Relaxed surfaces of TlTc2O8 (P-1)

Miller indices refer to the conventional cell with roughly a = 5.8 Å, b = 9.2 Å, c = 7.4 Å, alpha = 81.5°, beta = 74.7°, gamma = 71.4°. A slab's termination, or an adsorbate's site, needn't be the most stable one. Unless it was free, the lattice is the bulk crystal's, which may come from another functional.

A (010) slab (64 O, 16 Tc and 8 Tl atoms), relaxed in r2SCAN+rVV10 with the first 46 atoms held:
88
Lattice="1.9085 7.1655 0 -11.6835 0 0 0 0 31.5925" pbc="T T F"
Tl -5.853 1.17 11.508
Tl -0.011 1.17 11.508
O -5.492 6.79 11.893
O 0.35 6.79 11.893
O -8.28 6.907 12.49
O -2.438 6.907 12.49
O -6.937 4.504 12.641
O -1.096 4.504 12.641
Tc -6.782 6.152 12.907
Tc -0.941 6.152 12.907
O -8.574 2.071 13.375
O -2.732 2.071 13.375
O -9.919 4.528 13.434
O -4.077 4.528 13.434
O -5.616 2.078 13.51
O 0.226 2.078 13.51
Tc -9.943 2.921 13.951
Tc -4.101 2.921 13.951
O -6.431 6.394 14.547
O -0.589 6.394 14.547
O -9.808 2.898 15.644
O -3.966 2.898 15.644
Tl -7.316 1.462 15.796
Tl -1.474 1.462 15.796
O -10.665 0.027 15.949
O -4.823 0.027 15.949
O -6.292 3.696 17.045
O -0.45 3.696 17.045
Tc -10.53 0.003 17.641
Tc -4.689 0.003 17.641
O -9.015 0.846 18.083
O -3.174 0.846 18.083
O -6.058 0.853 18.218
O -0.216 0.853 18.218
O -8.646 5.562 18.159
O -2.804 5.562 18.159
Tc -5.941 3.937 18.686
Tc -0.099 3.937 18.686
O -5.786 5.586 18.951
O 0.056 5.586 18.951
O -10.285 3.183 19.103
O -4.443 3.183 19.103
O -7.231 3.3 19.7
O -1.389 3.3 19.7
Tl -8.779 1.755 20.084
Tl -2.937 1.755 20.084
O -5.875 6.78 7.312
O 0.262 6.766 7.26
Tl -10.408 0.927 7.412
O -9.122 3 8.423
O -3.225 3.073 8.447
Tc 0.172 6.654 8.946
Tc -5.72 6.673 8.999
O -5.733 5.046 9.446
O 0.127 5.021 9.385
O -6.142 0.324 9.499
O -3.116 0.289 9.513
O -0.224 0.317 9.5
O -9.016 0.321 9.621
Tc -8.848 3.345 10.074
Tc -2.991 3.329 10.09
O -8.713 5.006 10.26
O -2.878 4.984 10.35
O -7.369 2.638 10.593
O -1.495 2.603 10.588
O -4.324 2.694 11.063
O -10.164 2.753 11.068
O -10.31 0.171 20.524
O -4.466 0.23 20.53
O -7.295 0.321 21.005
O -1.421 0.286 20.999
O -4.003 5.106 21.243
O -9.852 5.083 21.333
Tc -9.716 6.744 21.518
Tc -3.89 6.761 21.503
O 0.226 2.603 21.971
O -8.566 2.607 22.092
O -5.673 2.635 22.079
O -2.648 2.6 22.093
O -1.148 5.044 22.146
O -7.009 5.069 22.207
Tc -7.053 3.435 22.646
Tc -1.161 3.416 22.594
O -3.656 7.017 23.145
O -9.442 7.09 23.169
Tl -10.065 1.998 24.18
O -7.144 3.323 24.332
O -1.006 3.309 24.281

A (001) slab (32 O, 8 Tc and 4 Tl atoms), relaxed in r2SCAN+rVV10 with the first 20 atoms held:
44
Lattice="5.8418 0 0 -2.9155 8.5962 0 0 0 29.3883" pbc="T T F"
O -0.771 6.05 11.89
O 2.114 6.185 11.892
O 0.403 0.395 12.611
O 0.879 3.865 12.562
Tc 0.745 5.552 12.701
O 0.541 8.387 12.688
O 4.395 2.412 13.263
Tc 4.747 0.759 13.393
O 0.769 5.959 14.339
O -2.092 6.751 14.369
O 4.902 0.382 15.019
O 2.041 1.175 15.049
Tc -1.937 6.374 15.996
O -1.585 4.721 16.125
Tc 2.065 1.582 16.688
O -0.647 7.343 16.701
O 1.931 3.269 16.826
O 2.407 6.739 16.777
O 0.696 0.949 17.496
O 3.58 1.084 17.498
O 1.917 7.229 7.205
O 0.048 1.574 7.911
Tc 1.957 6.871 8.834
O 2.257 5.212 9.003
Tc 0.124 2.016 9.528
O 0.426 7.315 9.527
O -0.015 3.706 9.643
O -2.578 7.787 9.572
O 1.675 1.534 10.295
O 4.614 1.397 10.383
Tl 3.358 3.793 11.111
Tl -1.015 8.104 11.129
Tl -0.548 3.341 18.277
Tl 0.909 7.626 18.259
O -1.804 5.737 19.005
O 1.135 5.599 19.093
O 2.825 3.428 19.745
O 2.473 7.943 19.816
Tc 2.686 5.117 19.86
O -0.531 8.414 19.861
O 0.553 1.922 20.385
Tc 0.853 0.263 20.554
O 2.762 5.559 21.477
O -2.023 8.501 22.184

A (1-11) slab (48 O, 12 Tc and 6 Tl atoms), relaxed in r2SCAN+rVV10 with the first 24 atoms held:
66
Lattice="8.174 0 0 -3.7013 11.6997 0 0 0 25.8525" pbc="T T F"
O 5.973 4.63 10.974
O 1.942 5.819 11.125
O 0.462 3.397 11.91
O 3.263 3.442 11.873
O 3.159 11.688 11.935
O 3.235 8.872 12.037
O -0.764 10.559 12.33
O -2.177 8.242 12.634
Tc 5.911 4.865 12.718
O 0.576 8.117 12.722
Tc 1.86 3.558 12.845
Tl 4.403 1.117 12.926
Tl 2.552 6.967 12.926
Tc 3.244 10.375 13.008
O 4.528 5.817 13.13
Tc -0.807 9.068 13.135
O -0.893 5.692 13.218
O 5.868 3.374 13.522
O 1.869 5.061 13.815
O 1.945 2.245 13.918
O 4.641 10.536 13.942
O 1.84 10.491 13.98
O 3.162 8.114 14.728
O -0.869 9.303 14.879
O 7.944 0.377 6.583
O 1.33 11.545 7.72
O 6.639 2.599 7.786
Tc -0.211 1.394 7.923
O 1.278 2.181 8.003
O -2.382 8.293 8.113
O 5.853 5.478 8.263
O 2.088 6.941 8.511
O 3.221 4.406 8.982
O 0.491 4.769 8.991
O -1.124 11.426 8.989
Tl 5.294 3.558 9.148
Tl 3.405 9.523 9.082
Tc 4.22 0.028 9.192
Tc 5.917 6.99 9.191
O 7.725 0.453 9.331
Tc 1.937 5.509 9.395
O 4.491 1.674 9.872
O -0.825 7.153 10.078
O 4.549 7.086 10.218
O 1.163 10.572 10.27
O 3.941 3.361 15.583
O 0.555 6.847 15.635
O 5.929 6.781 15.775
O 4.314 0.559 15.981
O 1.08 1.781 16.522
Tc 3.167 8.424 16.457
Tc 4.585 2.205 16.66
Tc -0.813 6.943 16.662
Tl -0.19 10.375 16.704
Tl 1.699 4.41 16.771
O 6.228 2.507 16.863
O 4.613 9.164 16.862
O 1.883 9.527 16.87
O 3.016 6.992 17.342
O -0.749 8.455 17.589
O -0.688 5.64 17.74
O 7.527 0.052 17.85
Tc 0.842 0.839 17.929
O 3.774 2.388 18.132
O -1.535 11.334 18.067
O 0.861 1.857 19.269

A (110) slab (32 O, 8 Tc and 4 Tl atoms), relaxed in r2SCAN+rVV10 with the first 20 atoms held:
44
Lattice="7.4153 0 0 -0.188 9.0786 0 0 0 26.3503" pbc="T T F"
O 2.442 0.041 11.16
O 3.832 3.732 11.31
O 3.207 6.503 11.42
O 5.788 5.531 11.938
O 5.018 8.766 11.945
Tc 4.155 5.19 12.11
Tc 3.647 0.049 12.484
O 1.145 4.525 12.6
O 0.323 7.556 12.553
O 3.659 1.603 13.167
O 0.664 1.92 13.183
O 3.811 5.046 13.798
O 2.99 8.077 13.751
Tc 0.676 3.474 13.867
Tc -0.021 7.412 14.24
O 6.532 3.835 14.405
O 5.761 7.071 14.412
O 0.927 6.099 14.93
O 0.303 8.87 15.04
O 1.88 3.483 15.19
O 7.09 6.171 7.044
O 6.388 0.681 7.413
O 6.974 3.606 8.018
Tc 6.856 5.242 8.423
Tc 6.082 0.196 8.987
O 5.319 5.534 9.067
O 4.284 8.769 9.087
O 7.026 7.934 9.377
O 0.802 5.412 9.652
O 6.377 1.524 10.025
Tl 1.358 2.726 10.359
Tl 1.279 7.252 10.579
Tl 2.855 5.35 15.772
Tl 2.964 0.797 15.991
O 5.36 1.999 16.325
O 3.332 7.19 16.698
O 4.524 4.667 16.973
O 7.266 3.833 17.263
O 6.231 7.067 17.284
Tc 5.656 3.327 17.364
Tc 4.694 7.359 17.927
O 4.575 8.996 18.333
O 5.35 2.842 18.938
O 4.459 6.431 19.307

A (11-1) slab (48 O, 12 Tc and 6 Tl atoms), relaxed in r2SCAN+rVV10 with the first 24 atoms held:
66
Lattice="9.0806 0 0 2.0361 10.3568 0 0 0 25.8908" pbc="T T F"
O 0.969 3.236 11.036
O 6.536 5.473 11.037
O 9.584 6.148 11.388
O 3.942 5.631 11.813
O 7.6 8.172 11.886
O 1.77 8.771 12.254
Tc 5.496 5.241 12.376
O 5.841 10.204 12.374
O 6.589 0.276 12.761
Tl 2.811 2.354 12.945
Tl 7.352 2.354 12.945
O 5.479 3.528 12.89
Tc 7.293 9.489 12.878
O 9.224 1.18 13.001
Tc 9.447 5.576 13.013
O 8.114 4.432 13.13
O 1.817 4.861 13.516
Tc 2.163 9.824 13.515
O 5.889 6.294 13.637
O 9.14 6.893 14.005
O 3.716 9.434 14.078
O 7.155 8.917 14.503
O 4.654 1.472 14.854
O 10.203 9.592 14.854
O 8.212 9.509 7
O 2.735 9.798 7.672
O 5.639 9.257 7.891
O 7.512 1.723 8.051
Tc 7.261 9.084 8.318
O 1.595 2.395 8.449
O 5.716 3.706 8.549
O 7.35 7.278 8.699
O 8.462 4.215 8.884
Tl 4.736 6.302 9.001
Tc 7.176 3.015 9.055
O 1.942 5.198 9.074
O 9.881 8.388 9.127
Tl 9.155 6.331 9.249
Tc 2.3 9.373 9.233
O 7.581 10.106 9.628
Tc 1.97 3.486 9.665
O 3.565 8.438 9.913
O 9.109 0.421 10.14
O 3.543 3.161 10.209
O 7.053 2.465 10.694
O 7.65 2.243 15.197
O 2.079 1.547 15.682
O 5.594 4.287 15.751
O 4.093 6.627 15.977
Tc 3.653 1.222 16.225
O 9.158 4.959 16.263
Tl 7.585 8.734 16.642
Tc 5.359 5.692 16.658
Tc 7.527 1.693 16.836
O 6.858 6.677 16.764
O 5.716 9.867 16.817
Tl 2.922 8.763 16.89
O 6.241 0.493 17.007
O 9.39 7.787 17.191
O 8.987 1.002 17.341
O 4.027 2.313 17.442
Tc 9.478 5.981 17.573
O 7.192 2.985 17.84
O 2.019 5.808 18
O 4.924 5.267 18.218
O 8.527 5.556 18.891

A (130) slab (64 O, 16 Tc and 8 Tl atoms), relaxed in r2SCAN+rVV10 with the first 34 atoms held:
88
Lattice="7.4153 0 0 -3.195 16.6473 0 0 0 25.8572" pbc="T T F"
O -0.576 3.272 11.238
Tc 1.955 7.165 11.3
O -2.05 15.366 11.349
Tc 0.96 16.19 11.399
Tl 1.315 2.133 11.475
O 4.258 4.35 11.464
Tc 5.891 4.722 11.55
Tl -0.282 10.456 11.475
O 2.593 16.562 11.485
O 1.486 5.547 11.6
Tc -2.519 13.747 11.649
O 3.207 0.993 11.711
O 3.337 13.679 12.294
O 0.616 14.998 12.602
O -1.315 12.906 12.67
O 1.967 7.92 12.821
O 2.14 10.745 12.759
O -1.028 8.154 13.036
O 6.215 5.33 13.099
O 2.254 3.168 13.187
O 0.323 1.076 13.255
O 5.018 2.395 13.564
O -2.268 15.081 14.146
Tc 3.459 2.327 14.209
O -0.547 10.528 14.257
Tc 2.464 11.352 14.307
Tl 1.221 5.618 14.383
O 4.097 11.724 14.394
Tl -0.376 13.942 14.383
O 2.566 16.159 14.372
O 2.99 0.709 14.508
Tc 4.2 16.531 14.458
Tc -1.016 8.909 14.557
O 1.516 12.802 14.619
O 0.201 0.481 6.962
O 2.671 3.693 7.098
O 4.089 11.384 7.497
O 1.732 13.29 7.655
O 3.132 8.734 7.786
O -1.143 13.69 7.758
O 0.126 3.124 8.028
O -0.033 11.15 8.009
Tl 4.019 13.372 8.122
Tc 1.59 3.924 8.366
Tl -0.661 7.386 8.422
Tc 0.227 12.771 8.375
Tc 7.008 0.359 8.516
O 1.299 5.602 8.559
O 5.538 1.143 8.658
Tc 3.684 10.047 8.672
O 3.503 15.256 8.823
O 5.086 9.616 9.529
O 0.754 0.846 9.704
O 2.485 10.615 9.722
O 2.276 3.221 9.834
O 0.628 15.593 9.859
O 0.323 12.878 10.058
O 4.828 12.822 10.165
O 0.818 8.048 10.309
O 6.218 5.893 10.352
O 3.497 7.246 10.593
O 4.858 8.828 15.264
O 0.122 8.026 15.549
O 2.137 10.182 15.506
O 3.527 3.252 15.693
O 0.617 3.197 15.799
O 0.311 0.481 15.998
O -1.336 12.853 16.023
O 5.87 5.459 16.135
O 0.185 15.228 16.153
O 3.269 6.458 16.329
O 4.852 0.819 17.034
Tc 4.671 6.028 17.185
O 2.816 14.931 17.2
O -0.359 10.473 17.298
Tc 1.347 15.716 17.341
Tl 1.6 8.688 17.435
Tc 0.713 3.303 17.482
Tc -0.651 12.15 17.492
Tl 4.335 2.702 17.735
O 0.972 4.925 17.849
O 0.813 12.95 17.829
O 2.083 2.384 18.099
O 5.223 7.34 18.071
O 6.623 2.784 18.202
O 4.266 4.69 18.361
O -1.731 12.382 18.759
O 0.739 15.593 18.896

A (001) slab (48 O, 12 Tc and 6 Tl atoms), relaxed in r2SCAN+rVV10 with the first 26 atoms held:
66
Lattice="5.8418 0 0 -2.9155 8.5962 0 0 0 36.5371" pbc="T T F"
O 0.769 5.959 14.339
O -2.092 6.751 14.369
O 4.902 0.382 15.019
O 2.041 1.175 15.049
Tc -1.937 6.374 15.996
O -1.585 4.721 16.125
Tc 2.065 1.582 16.688
O -0.647 7.343 16.701
O 1.931 3.269 16.826
O 2.407 6.739 16.777
O 0.696 0.949 17.496
O 3.58 1.084 17.498
Tl -0.562 3.323 18.269
Tl 0.901 7.621 18.269
O 1.138 5.562 19.039
O -1.82 5.698 19.041
O 2.788 3.378 19.711
Tc 2.653 5.064 19.85
O 2.45 7.9 19.836
O -0.604 8.503 19.76
O 0.462 1.925 20.412
Tc 0.813 0.272 20.541
O 2.677 5.472 21.488
O -0.183 6.264 21.518
O 3.95 0.687 22.198
O -1.947 8.491 22.168
O 1.92 7.233 7.209
O 0.037 1.565 7.919
Tc 1.955 6.876 8.839
O 2.25 5.216 9.009
Tc 0.12 2.014 9.534
O 0.424 7.326 9.529
O -0.02 3.704 9.642
O -2.578 7.789 9.579
O 1.676 1.537 10.296
O 4.615 1.397 10.398
Tl 3.358 3.795 11.111
Tl -1.012 8.109 11.135
O -0.766 6.047 11.878
O 2.109 6.191 11.887
O 0.409 0.411 12.62
O 0.883 3.866 12.558
Tc 0.746 5.553 12.7
O 0.545 8.382 12.697
O 4.384 2.416 13.273
Tc 4.746 0.765 13.394
Tc -0.028 5.882 23.143
O 0.335 4.231 23.264
Tc 3.973 1.093 23.838
O 1.258 6.861 23.84
O -1.533 6.235 23.917
O 3.836 2.78 23.979
O 2.609 0.456 24.65
O 5.484 0.599 24.659
Tl 1.36 2.851 25.426
Tl 2.815 7.133 25.402
O 0.103 5.249 26.139
O 3.043 5.109 26.241
O 4.738 2.942 26.895
Tc -1.244 4.632 27.003
O -1.461 7.453 26.958
O 1.379 7.917 27.008
O 2.468 1.43 27.528
Tc -0.153 8.366 27.698
O -1.16 5.081 28.618
O -0.117 8.009 29.328
